Relaxed surfaces of Zr3B3N (P-3m1)

Miller indices refer to the conventional cell with roughly a = 3.2 Å, c = 18.5 Å. A slab's termination, or an adsorbate's site, needn't be the most stable one. Unless it was free, the lattice is the bulk crystal's, which may come from another functional.

A (0001) slab (6 B, 2 N and 6 Zr atoms, net moment 1.7 μB), relaxed in r2SCAN:
14
Lattice="3.2001 0 0 -1.6001 2.7714 0 0 0 30.8644" pbc="T T F"
Zr 1.6 0.924 7.509
N 0 1.848 8.741
Zr 0 0 10.134
B 1.6 0.924 11.892
B 0 1.848 11.915
Zr 0 0 13.663
B 1.6 0.924 15.432
B 0 1.848 15.433
Zr 0 0 17.201
B 1.6 0.924 18.949
B 0 1.848 18.972
Zr 0 0 20.73
N 1.6 0.924 22.123
Zr 0 1.848 23.356
